Relaxed structures: amorphous SiO2/HfO2 with an oxide layer of 50% Pr and 50% Sc

Each slab has the added oxide between SiO2 below and HfO2 above. Learned potentials melted, quenched and relaxed it. DFT then relaxed only its middle, for up to 12 steps.

A slab (Hf24O108Pr4Sc4Si24), relaxed in r2SCAN:
164
Lattice="10.5 0 0 0 10.5 0 0 0 29" pbc="T T F"
O 6.786 10.088 5.22
O 1.712 0.873 5.349
O 9.535 0.22 5.426
O 4.285 0.281 5.413
O 4.627 8.132 5.48
O 4.343 5.45 5.727
O 7.779 2.079 5.78
O 3.583 2.873 5.772
O 2.183 6.984 5.795
Si 5.308 9.598 5.831
Si 8.001 0.454 5.958
Si 3.167 1.306 5.981
O 9.868 6.897 6.105
Si 0.483 0.132 6.16
Si 3.774 6.914 6.191
O 8.024 4.979 6.371
O 0.832 9.074 6.434
Si 4.42 4.039 6.555
Si 0.841 7.464 6.583
Si 7.532 3.424 6.703
O 5.934 3.531 6.762
Si 8.569 6.41 6.994
O 7.524 7.674 7.236
O 5.565 9.463 7.428
O 7.997 10.326 7.487
O 0.487 0.898 7.607
O 3.092 1.121 7.586
O 3.866 6.94 7.836
Si 7.041 9.083 7.99
O 8.294 2.97 8.055
O 3.903 4.361 8.069
O 1.005 6.893 8.107
O 9.058 6.115 8.504
Si 1.804 0.98 8.552
Si 3.947 5.738 8.942
Si 10.346 6.75 9.213
O 2.008 10.162 9.491
O 1.8 2.24 9.569
O 6.772 9.044 9.597
Si 8.047 2.874 9.676
O 5.306 5.961 9.797
O 10.072 8.228 9.832
O 7.266 1.54 10.04
O 7.204 4.233 9.994
O 2.75 5.688 10.036
O 4.413 2.308 10.367
O 0.141 5.753 10.425
O 9.351 2.973 10.661
Si 6.602 5.523 10.662
O 7.609 6.819 10.686
Si 2.886 2.295 10.787
Si 7.202 8.333 11.009
Si 2.015 10.035 11.129
Pr 5.653 0.647 11.171
Si 9.945 8.785 11.354
Si 2.63 5.159 11.555
O 8.42 9.257 11.554
O 0.446 9.995 11.616
O 2.714 0.913 11.686
O 2.56 3.588 11.689
O 2.793 8.763 11.66
Si 10.396 5.954 12.005
O 6.068 8.537 12.134
O 6.346 5.316 12.239
Si 9.432 3.23 12.277
O 3.847 5.83 12.37
O 10.148 7.517 12.378
O 9.333 4.895 12.518
O 1.437 5.746 12.541
O 0.297 2.795 12.964
O 8.183 2.585 13.089
Si 5.119 5.309 13.264
O 6.26 0.507 13.437
Pr 2.711 7.72 13.68
O 4.892 3.875 13.869
Hf 6.207 9.096 14.124
O 5.118 6.562 14.34
O 4.293 9.483 14.383
Hf 7.867 1.24 14.527
O 1.283 9.347 14.553
O 8.155 9.744 14.627
Pr 0.668 3.122 15.149
O 9.677 1.279 15.448
O 10.214 5.233 15.654
Sc 10.122 9.76 15.664
Sc 2.786 10.034 15.682
Pr 4.568 2.875 15.805
O 2.473 1.518 15.946
O 2.636 4.48 15.926
O 6.657 1.501 16.135
O 3.239 7.904 16.146
O 6.435 8.125 16.055
Hf 5.032 6.716 16.394
O 9.538 7.896 16.362
O 5.781 4.816 16.717
Si 10.021 6.379 16.729
O 1.159 9.785 17.152
O 0.938 6.492 17.616
O 8.851 10.042 17.642
O 8.661 6.143 17.667
Hf 2.169 4.715 17.776
Hf 7.792 8.185 17.805
O 3.479 10.102 17.844
O 8.226 2.924 17.861
O 3.421 2.988 17.934
Hf 7.427 1.01 18.007
O 0.731 3.373 18.016
O 3.568 6.332 17.956
Sc 2.03 1.293 18.069
Hf 2.221 8.221 18.077
Hf 7.406 4.696 18.267
O 6.195 6.871 18.352
O 6.369 9.668 18.419
O 5.731 1.524 19
O 0.497 1.105 19.297
Sc 9.72 2.824 19.417
Hf 4.685 10.136 19.397
O 5.806 4.522 19.535
O 0.978 8.593 19.537
Hf 9.985 9.863 19.483
Hf 4.497 2.973 19.571
Hf 4.705 6.274 19.573
O 3.754 8.226 19.726
O 8.489 8.385 19.706
O 8.466 1.122 19.849
O 3.323 1.215 19.925
O 8.511 4.495 19.907
O 3.223 4.726 19.899
O 4.471 2.95 21.571
O 9.722 2.946 21.567
O 4.471 6.448 21.57
O 9.72 6.445 21.568
O 4.471 9.947 21.57
O 9.72 9.944 21.568
O 1.942 2.946 21.766
O 7.193 2.945 21.765
O 1.943 6.447 21.765
O 7.192 6.445 21.763
O 1.943 9.948 21.766
O 7.191 9.946 21.763
Hf 8.305 1.196 22.05
Hf 3.055 1.197 22.054
Hf 3.055 4.699 22.054
Hf 8.306 4.696 22.05
Hf 3.057 8.198 22.053
Hf 8.305 8.196 22.051
Hf 0.468 2.945 23.154
Hf 5.72 2.946 23.155
Hf 0.468 6.445 23.153
Hf 5.719 6.445 23.154
Hf 0.469 9.944 23.154
Hf 5.719 9.945 23.155
O 4.421 1.199 23.528
O 9.671 1.198 23.525
O 4.421 4.702 23.53
O 9.671 4.697 23.526
O 4.422 8.198 23.529
O 9.671 8.196 23.526
O 1.613 1.195 23.578
O 6.864 1.195 23.576
O 1.612 4.696 23.576
O 6.864 4.694 23.576
O 1.613 8.196 23.578
O 6.865 8.195 23.574

A slab (Hf24O108Pr4Sc4Si24), relaxed in r2SCAN:
164
Lattice="10.5 0 0 0 10.5 0 0 0 29" pbc="T T F"
O 10.209 9.089 5.272
O 5.078 9.391 5.338
O 7.659 10.104 5.263
O 9.969 1.146 5.36
O 5.818 1.536 5.377
O 4.571 6.675 5.454
O 2.568 8.235 5.473
O 1.618 2.688 5.623
Si 6.171 0 5.839
O 4.926 4.071 5.824
Si 9.177 10.267 5.793
O 2.42 5.132 5.864
Si 4.148 8.184 5.927
O 7.561 3.459 6.012
Si 1.2 8.951 5.987
O 1.77 10.483 5.999
Si 0.911 1.338 6.129
Si 6.017 2.934 6.217
Si 4.015 5.354 6.242
Si 1.333 4.062 6.458
O 10.188 4.301 6.464
Si 8.727 3.839 7.101
O 0.701 8.116 7.291
O 9.097 10.41 7.433
O 6.209 0.022 7.469
O 4.386 8.223 7.55
O 0.667 1.459 7.729
O 5.759 2.565 7.787
O 4.184 5.686 7.851
O 1.819 3.884 7.979
O 8.077 5.046 7.963
O 8.884 2.545 8.075
Si 9.695 1.157 8.319
Si 5.887 1.155 8.578
Si 4.749 7.035 8.61
O 6.361 6.863 8.82
Si 0.97 7.788 8.826
O 1.799 6.379 8.899
Si 9.156 5.71 9.126
O 9.932 7.177 9.127
O 4.387 0.781 9.307
Si 1.463 4.835 9.26
O 10.353 4.643 9.406
O 6.988 1.203 9.709
O 1.764 8.83 9.71
O 9.869 0.879 9.861
O 4.022 7.323 10.009
Si 7.113 7.051 10.325
O 8.163 5.816 10.38
O 7.925 8.437 10.611
Si 3.576 0.583 10.717
O 1.961 0.882 10.714
Si 2.9 8.219 10.739
O 2.157 4.693 10.802
Si 0.365 0.767 11.134
O 3.646 9.53 11.288
O 6.132 6.703 11.576
O 10.298 9.812 11.687
O 4.369 1.497 11.815
O 2.066 7.249 11.757
Pr 6.776 1.562 11.871
Si 8.776 9.126 11.873
Si 1.511 5.717 12.042
O 0.1 2.042 12.075
O 5.97 4.009 12.14
O -0.001 5.281 12.193
O 7.808 10.179 12.552
Si 6.218 5.518 12.7
Pr 3.783 3.645 12.826
O 9.203 7.878 12.86
Sc 9.808 3.525 13.032
O 7.727 5.574 13.356
O 2.261 5.359 13.454
O 8.214 2.41 13.576
O 4.977 5.772 13.723
Si 8.609 6.811 13.944
O 2.941 1.851 14.052
O 4.106 9.155 14.296
O 5.974 1.589 14.581
Hf 4.256 0.511 14.741
O 0.33 3.433 14.71
Sc 3.751 7.248 14.667
O 9.879 6.281 14.781
Si 7.536 2.029 15.001
O 7.797 7.743 14.983
O 0.591 0.389 15.233
Sc 1.033 5.314 15.297
Hf 1.541 2.017 15.519
O 1.832 7.259 15.539
Pr 10.185 8.889 15.492
O 8.14 0.762 15.855
O 7.724 3.379 15.874
O 2.506 3.951 16.082
O 3.266 0.765 16.398
O 4.23 7.205 16.539
Pr 6.938 7.279 17.022
O 6.003 5.171 17.546
O 0.91 5.575 17.51
O 0.986 8.992 17.544
O 8.821 8.956 17.472
O 6.086 9.438 17.535
Hf 2.39 7.316 17.552
Hf 7.669 0.175 17.711
O 1.276 2.103 17.685
Hf 7.59 3.941 17.746
O 8.626 5.675 17.701
O 6.659 1.995 17.823
Hf 2.315 4.042 18.048
Sc 2.394 0.05 18.108
O 3.328 8.769 18.566
O 3.227 5.803 18.663
O 4.029 3.448 18.883
O 9.216 0.491 18.993
O 9.204 3.538 18.966
O 4.007 0.557 19.197
Hf 10.074 5.71 19.161
Hf 10.183 8.94 19.181
Hf 5.342 2.007 19.309
Hf 10.482 2.032 19.294
Hf 5.065 5.387 19.253
Hf 5.096 9.223 19.266
O 5.891 7.285 19.505
O 1.076 7.294 19.57
O 9.062 7.366 19.608
O 1.152 0.257 19.737
O 1.149 3.824 19.738
O 6.463 3.838 19.747
O 6.529 0.235 19.754
O 5.231 2.046 21.372
O 10.481 2.044 21.368
O 5.234 5.544 21.371
O 10.486 5.547 21.37
O 5.234 9.047 21.372
O 10.484 9.048 21.371
O 2.509 2.046 21.57
O 7.76 2.045 21.567
O 2.513 5.544 21.569
O 7.762 5.545 21.566
O 2.512 9.046 21.569
O 7.761 9.046 21.575
Hf 1.399 0.294 21.854
Hf 6.649 0.295 21.857
Hf 1.399 3.795 21.855
Hf 6.648 3.795 21.854
Hf 1.401 7.295 21.854
Hf 6.65 7.295 21.856
Hf 3.984 2.045 22.959
Hf 9.236 2.044 22.955
Hf 3.987 5.543 22.958
Hf 9.235 5.544 22.956
Hf 3.986 9.045 22.957
Hf 9.238 9.044 22.959
O 0.034 0.296 23.328
O 5.282 0.297 23.33
O 0.031 3.795 23.326
O 5.282 3.794 23.328
O 0.033 7.296 23.327
O 5.283 7.293 23.329
O 2.841 0.295 23.381
O 8.092 0.297 23.383
O 2.84 3.796 23.383
O 8.09 3.795 23.378
O 2.842 7.296 23.38
O 8.092 7.292 23.382

A slab (Hf24O108Pr4Sc4Si24), relaxed in r2SCAN:
164
Lattice="10.5 0 0 0 10.5 0 0 0 30" pbc="T T F"
O 7.376 3.233 5.343
O 6.539 0.26 5.751
Si 7.037 1.801 6.128
O 9.09 5.178 6.244
O 6.461 5.6 6.297
Si 7.638 4.477 6.384
O 8.537 1.467 6.656
O 10.352 9.984 6.713
O 4.227 7.091 6.757
O 6.605 8.215 6.816
O 0.634 2.072 6.936
O 5.668 2.308 6.868
O 10.481 7.232 6.971
Si 6.073 9.755 6.968
Si 5.798 6.813 7.126
O 4.453 9.65 7.105
Si 9.944 0.983 7.243
O 2.06 8.692 7.238
O 3.15 3.108 7.333
O 0.946 4.693 7.345
Si 10.15 5.696 7.369
Si 0.469 8.68 7.489
Si 3.575 8.362 7.575
Si 1.544 3.213 7.674
O 7.687 3.846 7.882
Si 4.573 2.698 7.994
O 6.627 10.364 8.384
O 5.784 6.479 8.734
O 9.738 0.863 8.843
O 5.279 3.87 8.909
O 9.519 5.755 8.862
O 4.537 1.378 8.95
O 0.088 8.867 9.071
O 3.736 7.984 9.164
O 1.504 2.949 9.262
Si 6.876 3.673 9.267
Si 5.978 0.838 9.515
O 6.97 2.116 9.717
Si 5.053 7.267 9.924
Si 9.973 10.188 9.912
Si 9.192 4.895 10.246
O 9.755 3.339 10.332
O 7.553 4.66 10.325
Si 0.604 2.413 10.544
O 6.237 8.196 10.585
O 8.586 9.679 10.632
O 0.394 0.727 10.837
O 6.027 0.155 10.968
O 4.59 6.219 11.036
Si 7.081 9.417 11.233
O 9.598 5.684 11.558
O 1.344 2.852 11.895
Si 4.791 5.911 12.629
O 7.188 9.416 12.854
O 4.388 4.398 12.994
O 6.239 6.427 13.153
O 3.659 6.938 13.273
Pr 2.676 3.056 13.585
Pr 9.55 5.22 13.698
O 1.356 5.551 13.808
Si 2.261 6.847 14.048
O 1.667 8.361 13.981
O 3.913 0.962 14.114
Sc 7.017 7.911 14.148
O 8.96 7.326 14.259
Pr 6.242 0.551 14.526
Sc 3.3 9.646 14.628
O 10.058 0.386 14.653
O 5.173 9.101 14.829
O 0.592 2.908 15.05
O 8.411 2.43 15.307
Si 9.927 1.774 15.374
Pr 10.308 8.781 15.415
O 5.09 5.678 15.508
O 7.825 5.013 15.551
O 2.641 6.774 15.679
O 7.745 9.297 15.84
Si 6.485 5.44 16.276
O 2.038 9.932 16.295
Si 3.702 5.8 16.368
O 3.134 4.257 16.539
O 5.497 1.194 16.766
O 10.073 1.8 17.045
Sc 1.188 3.38 17.069
Hf 8.444 3.534 17.127
O 10.064 4.628 17.244
O 2.698 1.809 17.322
O 6.275 4.13 17.28
O 6.727 6.741 17.254
O 9.536 7.591 17.54
Sc 4.498 2.969 17.599
Hf 7.743 8.571 17.643
Si 2.349 0.242 17.653
O 4.106 6.387 17.799
Si 5.192 0.382 18.134
O 3.732 10.119 18.303
O 6.044 9.581 18.558
O 8.309 2.415 18.84
O 1.186 10.474 18.819
O 0.87 2.755 18.932
O 8.693 10.005 18.861
O 8.175 4.956 18.952
Hf 9.889 6.184 19.048
O 4.998 1.667 19.14
O 1.334 5.425 19.055
Hf 9.947 1.275 19.232
O 4.628 4.366 19.284
Hf 6.304 5.893 19.276
Hf 3.144 6.175 19.552
O 7.693 7.474 19.6
O 2.612 8.009 19.887
O 5.016 7.184 20.187
O 10.256 7.872 20.284
Hf 4.741 9.127 20.517
Hf 1.244 3.704 20.648
Hf 8.439 9.038 20.629
Hf 1.291 9.271 20.596
Hf 8.187 3.554 20.665
Hf 4.744 3.035 20.821
O 2.844 2.506 20.869
O 9.942 2.461 20.905
O 9.958 5.077 20.957
O 10.036 10.378 21.038
O 6.627 2.43 21.089
O 6.625 5.069 21.059
O 6.53 9.852 21.099
O 3.095 10.169 21.14
O 2.891 5.101 21.184
O 8.27 3.863 22.747
O 4.776 9.11 22.748
O 1.273 3.858 22.753
O 4.767 3.859 22.752
O 1.267 9.109 22.75
O 8.266 9.111 22.75
O 4.772 1.134 22.944
O 8.27 1.139 22.935
O 1.272 6.384 22.946
O 4.77 6.386 22.942
O 8.269 6.386 22.943
O 1.269 1.134 22.95
Hf 3.019 0.021 23.233
Hf 6.522 0.019 23.233
Hf 10.017 0.021 23.234
Hf 3.02 5.269 23.238
Hf 6.519 5.271 23.233
Hf 10.019 5.272 23.233
Hf 1.27 2.607 24.337
Hf 4.771 2.603 24.335
Hf 8.27 2.605 24.329
Hf 1.27 7.855 24.333
Hf 4.771 7.855 24.333
Hf 8.269 7.856 24.334
O 3.019 3.897 24.712
O 6.518 3.896 24.703
O 10.018 3.899 24.705
O 3.02 9.148 24.702
O 6.519 9.147 24.709
O 10.014 9.148 24.706
O 3.021 1.456 24.761
O 6.524 1.454 24.758
O 10.015 1.457 24.761
O 3.021 6.707 24.761
O 6.518 6.705 24.76
O 10.019 6.707 24.759

A slab (Hf24O108Pr4Sc4Si24), relaxed in r2SCAN:
164
Lattice="10.5 0 0 0 10.5 0 0 0 29" pbc="T T F"
O 6.931 1.698 5.123
O 7.755 9.486 5.347
O 6.355 4.455 5.353
O 8.863 3.273 5.472
O 6.727 7.056 5.622
O 9.401 7.14 5.71
Si 7.271 3.165 5.767
Si 6.895 0.259 5.925
O 5.298 10.439 5.927
O 0.881 2.665 5.96
O 4.234 6.1 6.037
Si 8.002 7.991 6.009
Si 5.842 5.8 6.168
O 1.516 6.285 6.176
O 3.029 1.208 6.545
Si 10.006 3.238 6.609
O 3.01 3.944 6.567
Si 10.464 6.344 6.716
Si 2.876 5.554 6.761
Si 2.219 2.569 6.879
Si 4.367 0.51 7.13
O 10.113 4.796 7.055
O 7.133 3.147 7.38
O 7.339 0.576 7.483
O 8.03 8.326 7.594
O 6.109 5.636 7.755
O 9.803 2.257 7.928
O 5.075 1.674 8.033
O 10.271 7.116 8.14
O 4.183 9.731 8.093
Si 6.678 1.872 8.25
O 2.779 5.827 8.361
O 1.797 2.549 8.459
Si 8.895 7.682 8.799
Si 0.47 1.97 9.149
Si 6.154 6.506 9.142
O 5.396 7.933 9.198
O 7.755 6.663 9.494
Si 4.374 9.136 9.535
O 0.973 0.459 9.586
Si 3.437 5.5 9.84
O 9.194 8.889 9.773
O 6.912 1.803 9.857
O 5.082 5.686 10.091
O 2.847 8.983 10.081
O 3.328 3.937 10.245
O 5.116 10.319 10.313
O 0.243 2.799 10.521
Si 1.761 10.033 10.703
Si 5.9 1.066 10.909
O 2.648 6.352 10.965
Si 9.473 9.402 11.258
O 9.094 0.414 11.527
O 4.856 2.149 11.453
O 0.577 9.274 11.484
Si 3.759 3.298 11.662
O 2.614 0.336 11.834
Si 0.774 3.188 12.022
O 5.14 8.183 12.099
O 6.574 0.297 12.188
O 0.947 4.771 12.151
O 2.362 2.768 12.334
Si 1.711 6.19 12.325
O 8.671 8.402 12.271
O 0.497 7.123 12.653
O 4.355 4.247 12.845
Si 5.713 9.486 12.807
O 10.297 2.588 13.138
Sc 4.909 6.316 13.088
Sc 8.951 1.149 13.331
Si 2.931 0.148 13.425
O 6.961 6.429 13.358
O 2.817 6.396 13.523
Si 7.84 7.778 13.508
O 4.549 10.28 13.63
O 6.77 8.99 13.959
O 2.027 9.473 13.992
Sc 0.223 8.348 14.109
O 2.871 1.359 14.507
O 9.867 10.254 14.522
Sc 3.34 3.377 14.599
O 8.834 7.467 14.732
O 7.789 1.436 15.053
O 4.869 6.25 15.087
O 2.197 4.671 15.658
Hf 2.911 6.697 15.688
O 1.22 7.742 15.704
Pr 5.713 0.309 15.903
Pr 7.185 6.144 15.941
O 4.603 2.937 15.982
O 0.435 1.557 16.242
Hf 9.131 0.543 16.251
O 3.888 8.764 16.327
Pr 1.841 10.152 16.309
O 7.664 9.61 16.425
Pr 0.201 3.747 16.677
O 8.307 4.283 16.704
O 3.144 1.238 17.705
O 2.968 6.684 17.747
O 8.889 7.06 17.742
O 6.098 1.788 17.922
O 9.047 2.007 17.877
O 6.142 7.189 17.905
Hf 4.245 2.945 17.965
O 9.674 9.938 18.029
O 5.793 9.677 18.052
Hf 7.776 8.703 18.196
Hf 7.52 3.305 18.296
Hf 4.121 8.435 18.335
O 5.72 4.402 18.37
O 2.276 9.363 18.538
O 0.422 4.957 18.679
O 2.906 4.077 18.837
Hf 2.268 5.829 19.407
Hf 9.521 6.187 19.423
Hf 9.396 0.802 19.501
O 7.953 4.814 19.549
Hf 6.16 6.004 19.541
Hf 2.653 0.532 19.56
Hf 5.946 0.522 19.602
O 7.751 10.017 19.743
O 0.788 1.441 19.912
O 4.26 6.917 19.935
O 4.32 1.932 19.958
O 7.706 2.04 20.033
O 0.732 7.123 20.046
O 7.712 7.324 20.036
O 4.297 9.822 19.966
O 2.505 0.732 21.67
O 6.008 0.732 21.669
O 9.503 0.726 21.667
O 2.499 5.98 21.667
O 6.006 5.983 21.665
O 9.508 5.976 21.665
O 2.506 3.257 21.858
O 6.005 3.258 21.855
O 9.505 3.252 21.861
O 2.505 8.507 21.859
O 6.005 8.509 21.856
O 9.507 8.503 21.858
Hf 4.253 7.392 22.148
Hf 7.754 7.39 22.146
Hf 0.755 2.138 22.15
Hf 4.255 2.141 22.15
Hf 7.754 2.139 22.151
Hf 0.754 7.387 22.151
Hf 2.505 4.724 23.249
Hf 6.005 4.725 23.246
Hf 9.505 4.723 23.25
Hf 6.006 9.975 23.25
Hf 9.505 9.972 23.25
Hf 2.505 9.974 23.251
O 0.753 0.764 23.622
O 4.255 0.766 23.621
O 7.755 0.766 23.625
O 0.752 6.014 23.626
O 4.253 6.016 23.617
O 7.754 6.017 23.617
O 0.756 3.573 23.676
O 4.255 3.575 23.676
O 7.752 3.576 23.676
O 0.755 8.823 23.677
O 4.256 8.824 23.677
O 7.754 8.824 23.673

A slab (Hf24O108Pr4Sc4Si24), relaxed in r2SCAN:
164
Lattice="10.5 0 0 0 10.5 0 0 0 29" pbc="T T F"
O 0.493 5.216 5.072
O 2.573 7.153 5.259
O 10.473 7.84 5.514
O 10.097 2.412 5.675
Si 1.056 6.641 5.697
O 5.292 7.533 5.779
O 3.752 9.564 5.811
O 7.954 8.522 5.924
Si 0.107 3.94 6.063
O 7.368 5.939 6.139
Si 3.743 7.962 6.111
O 5.491 1.182 6.278
Si 6.806 7.455 6.395
O 10.063 10.273 6.402
Si 9.496 8.738 6.467
O 2.925 1.389 6.55
Si 4.159 0.345 6.703
O 8.011 1.134 6.811
Si 9.605 1.288 6.783
O 1.523 3.655 6.767
O 6.892 3.44 6.932
O 9.396 4.462 7.001
Si 6.64 1.864 7.209
Si 7.82 4.749 7.164
O 1.114 6.364 7.289
Si 2.595 2.684 7.441
O 3.295 7.754 7.676
O 3.906 3.559 7.76
O 6.683 7.696 8.006
O 9.544 8.254 8.028
O 5.128 5.672 8.228
O 4.412 10.347 8.24
O 10.08 1.79 8.277
Si 2.109 6.927 8.421
O 7.615 5.301 8.683
O 6.284 1.548 8.774
O 2.072 2.208 8.877
Si 4.027 4.717 8.881
Si 6.416 6.373 8.891
O 2.742 5.664 9.231
Si 5.169 0.601 9.506
Si 0.64 1.935 9.49
O 1.103 7.677 9.491
Si 9.992 8.044 9.547
O 4.434 4.193 10.347
O 9.028 6.998 10.346
O 0.805 0.615 10.359
O 9.554 9.357 10.35
O 5.808 9.941 10.412
O 4.302 1.556 10.505
O 0.299 3.14 10.479
O 6.452 6.533 10.501
Si 10.162 10.483 11.308
Si 4.649 2.888 11.423
Si 7.75 7.077 11.384
O 4.111 8.135 11.456
Si 5.438 9.005 11.694
O 9.053 1.042 11.784
O 6.203 2.896 11.802
O 6.948 8.362 12.049
Si 0.348 3.417 12.076
Pr 3.379 5.844 12.154
O 9.385 4.045 12.389
O 1.31 4.676 12.389
Sc 7.998 2.591 12.454
O 3.661 3.307 12.61
O 0.378 9.922 12.622
O 8.344 6.423 12.73
O 1.417 7.147 12.827
O 5.135 9.886 13.034
O 0.851 2.28 13.138
Hf 10.382 6.026 13.369
Pr 2.515 9.086 13.475
O 4.804 6.912 13.726
Sc 10.302 0.711 14.099
O 8.732 2.18 14.258
Sc 2.141 3.551 14.403
O 6.372 1.17 14.536
O 3.093 5.296 14.609
Si 5.28 10.444 14.593
Pr 7.011 7.306 14.662
O 3.746 0.305 14.877
O 0.308 4.739 14.871
O 9.779 7.146 14.976
Si 3.951 6.593 15.12
O 0.795 9.9 15.187
Si 7.828 1.302 15.28
O 8.71 10.415 15.297
O 3.058 7.906 15.424
O 5.904 9.347 15.599
O 2.078 2.544 16.07
O 7.707 5.398 16.08
O 5.14 6.216 16.158
Hf 9.656 5.381 16.436
Hf 9.827 8.786 16.463
O 7.749 2.117 16.635
O 7.924 8.053 16.575
Pr 2.498 10.301 16.855
O 0.979 8.716 17.557
Sc 6.852 9.301 17.63
O 10.403 3.974 17.71
Hf 6.418 5.692 17.681
O 9.993 6.843 17.674
O 0.687 0.946 17.919
O 5.453 3.914 17.901
Hf 1.611 2.807 18.004
O 6.023 0.687 18.124
O 8.832 9.88 18.132
O 5.983 7.579 18.254
Hf 6.943 2.502 18.381
O 2.576 4.385 18.746
O 7.884 4.583 18.687
O 3.716 9.49 18.658
O 3.294 1.847 18.805
Hf 0.766 7.541 19.203
O 2.642 7.119 19.256
Hf 9.946 0.531 19.392
O 8.533 2.112 19.482
Hf 4.619 0.523 19.575
Hf 4.241 3.97 19.559
Hf 9.615 4.046 19.627
Hf 4.459 7.741 19.589
O 5.248 5.741 19.857
O 0.486 2.481 19.99
O 5.617 2.388 20.078
O 0.186 5.723 20.069
O 0.423 9.358 20.097
O 5.695 9.343 20.164
O 4.377 0.576 21.717
O 9.628 0.573 21.713
O 4.377 4.08 21.719
O 9.629 4.074 21.709
O 4.377 7.576 21.72
O 9.626 7.574 21.71
O 1.657 0.573 21.917
O 6.907 0.572 21.903
O 1.659 4.071 21.913
O 6.908 4.072 21.904
O 1.658 7.574 21.915
O 6.904 7.57 21.911
Hf 0.545 2.322 22.198
Hf 5.792 2.322 22.195
Hf 0.545 5.822 22.195
Hf 5.79 5.82 22.202
Hf 0.544 9.322 22.198
Hf 5.792 9.322 22.197
Hf 3.131 0.572 23.305
Hf 8.378 0.57 23.295
Hf 3.13 4.072 23.306
Hf 8.38 4.07 23.294
Hf 3.13 7.573 23.307
Hf 8.381 7.569 23.296
O 1.985 2.323 23.73
O 4.427 2.326 23.671
O 7.234 2.32 23.718
O 9.676 2.325 23.669
O 1.984 5.823 23.726
O 4.427 5.823 23.681
O 7.235 5.818 23.724
O 9.676 5.82 23.666
O 1.986 9.323 23.729
O 4.429 9.325 23.675
O 7.236 9.323 23.719
O 9.677 9.319 23.669

A slab (Hf24O108Pr4Sc4Si24), relaxed in r2SCAN:
164
Lattice="10.5 0 0 0 10.5 0 0 0 29" pbc="T T F"
O 1.396 0.926 5.223
O 4.021 1.155 5.264
O 2.792 8.955 5.269
O 6.609 2.054 5.418
O 0.823 3.657 5.528
Si 2.76 0.124 5.683
O 9.337 1.757 5.67
O 4.261 6.503 5.72
O 4.731 3.863 5.793
Si 0.438 2.083 5.913
Si 5.057 2.26 5.951
O 1.676 6.366 6.117
Si 2.963 7.455 6.1
O 9.622 5.495 6.329
Si 7.914 2.068 6.423
Si 0.707 5.04 6.466
Si 5.08 5.308 6.518
O 6.716 5.609 6.53
O 8.079 3.522 7.127
Si 8.201 5.135 7.1
O 2.84 0.066 7.302
O 0.707 1.94 7.495
O 7.493 1.018 7.614
O 5.08 1.998 7.563
O 3.342 8.028 7.577
O 5.368 9.921 7.877
O 1.086 4.467 7.979
O 4.499 5.243 8.047
Si 3.788 9.513 8.07
Si 6.01 0.874 8.293
O 8.447 5.785 8.556
Si 0.792 3.009 8.698
O 9.92 3.691 9.509
O 3.509 9.548 9.647
Si 4.478 5.542 9.676
Si 9.53 5.296 9.766
O 6.054 0.867 9.853
O 1.356 2.045 9.871
O 0.431 6.071 9.942
O 4.743 7.162 10.188
O 3.045 5.183 10.251
O 5.542 4.519 10.399
Si 3.997 8.495 10.763
O 0.849 10.066 10.912
O 9.438 1.27 11.001
Si 0.589 1.199 11.066
O 8.847 5.725 11.236
O 7.418 2.959 11.332
Si 5.619 0.636 11.358
Sc 1.727 5.917 11.383
O 2.55 7.996 11.423
Si 5.901 3.495 11.609
O 4.955 2.078 11.738
O 4.92 9.633 11.677
Si 8.227 1.703 11.948
Si 1.196 8.897 11.973
O 7.059 0.51 12.133
O 0.141 7.619 12.133
O 7.975 8.181 12.085
Si 9.024 7.012 12.258
O 1.09 1.815 12.425
O 5.777 4.126 13.072
O 2.428 4.849 13.171
O 1.635 9.53 13.35
O 8.728 2.014 13.463
O 4.248 7.681 13.707
Pr 6.566 8.989 13.724
O 8.879 6.477 13.817
Sc 4.097 3.62 14.29
O 3.421 1.747 14.566
Pr 1.125 2.116 14.58
O 0.151 4.529 14.572
Si 1.677 5.061 14.602
Sc 3.042 9.031 14.688
O 7.102 0.487 14.929
Si 8.373 1.424 14.964
O 1.502 6.623 15.021
O 4.622 5.372 15.136
Si 4.617 6.936 15.111
Pr 7.014 4.82 15.151
O 4.777 9.839 15.176
O 9.811 0.576 15.254
O 6.212 7.294 15.368
Hf 10.027 6.521 15.497
O 2.37 3.962 15.624
O 9.396 8.541 15.732
O 5.484 3.131 15.751
Sc 4.926 1.183 15.875
O 8.428 2.706 15.92
O 1.467 9.532 15.939
Si 10.371 9.777 16.037
O 3.674 7.639 16.267
O 8.902 5.305 16.445
O 0.397 2.22 17.447
O 6.173 1.363 17.51
Pr 5.632 8.67 17.465
O 3.645 2.026 17.558
Hf 9.229 3.584 17.648
O 0.176 7.401 17.647
O 0.493 4.724 17.71
O 10.437 10.008 17.682
O 7.116 4.316 17.788
O 7.524 7.202 17.759
O 7.583 9.847 17.773
O 3.578 9.867 17.812
O 3.796 4.581 17.859
Hf 5.399 3.251 18.031
Hf 2.073 3.387 17.991
Hf 1.938 8.759 17.954
Hf 8.956 8.479 18.299
O 8.834 1.948 18.996
O 5.393 7.039 19.11
O 2.241 7.138 19.088
Hf 7.125 0.704 19.206
Hf 0.127 0.921 19.245
Hf 7.255 5.881 19.225
Hf 3.785 0.773 19.281
Hf 0.309 6.005 19.262
Hf 3.835 5.89 19.352
O 1.953 1.913 19.469
O 9.089 4.629 19.532
O 1.735 9.84 19.632
O 5.37 2.024 19.677
O 1.974 4.624 19.747
O 9.07 7.11 19.746
O 5.485 9.928 19.697
O 5.532 4.613 19.77
O 9.047 9.945 19.807
O 0.227 0.534 21.385
O 3.737 0.534 21.387
O 7.227 0.534 21.388
O 0.232 5.785 21.385
O 3.735 5.783 21.386
O 7.229 5.785 21.386
O 0.232 3.254 21.574
O 3.733 3.253 21.576
O 7.236 3.254 21.578
O 0.227 8.505 21.589
O 3.731 8.504 21.586
O 7.225 8.503 21.587
Hf 1.983 4.368 21.863
Hf 5.484 4.371 21.863
Hf 8.983 4.369 21.865
Hf 1.979 9.616 21.87
Hf 5.479 9.621 21.875
Hf 8.976 9.617 21.872
Hf 0.229 1.781 22.968
Hf 3.731 1.782 22.97
Hf 7.231 1.783 22.972
Hf 0.228 7.028 22.975
Hf 3.73 7.029 22.975
Hf 7.226 7.029 22.976
O 1.979 0.482 23.342
O 8.977 0.483 23.344
O 1.979 5.729 23.341
O 5.48 5.731 23.345
O 8.98 5.731 23.343
O 5.48 0.486 23.351
O 1.98 2.924 23.388
O 5.482 2.929 23.39
O 8.984 2.927 23.394
O 1.979 8.172 23.397
O 5.476 8.175 23.404
O 8.975 8.173 23.399
